Relaxed structures from a DFT study of gaseous GeCl2Br2; name: dibromodichlorogermane

They can include metastable forms and fragments. An ion may have rearranged or come apart. Learned potentials proposed many of the starting structures.

The neutral form of GeCl2Br2 (2 Br, 2 Cl and 1 Ge atoms, singlet), relaxed in ωB97X-D3(BJ):
5
pbc="F F F"
Ge 0.005 -0.012 -0.018
Cl 0.506 -2.064 0.049
Cl 0.081 0.634 -2.029
Br 1.491 1.167 1.208
Br -2.083 0.275 0.79

The cation of GeCl2Br2 (2 Br, 2 Cl and 1 Ge atoms, charge +1, doublet), relaxed in ωB97X-D3(BJ):
5
pbc="F F F"
Ge -0.092 0.278 -0.043
Cl -2.008 0.684 -0.683
Cl 1.163 1.88 0.289
Br 0.918 -1.485 -1.163
Br 0.019 -1.357 1.601

The anion of GeCl2Br2 (2 Br, 2 Cl and 1 Ge atoms, charge -1, doublet), relaxed in ωB97X-D3(BJ):
5
pbc="F F F"
Ge -0.059 0.132 0.212
Cl 0.505 -1.996 -0.007
Cl 0.021 0.814 -1.892
Br 2.071 1.108 1.122
Br -2.538 -0.058 0.566
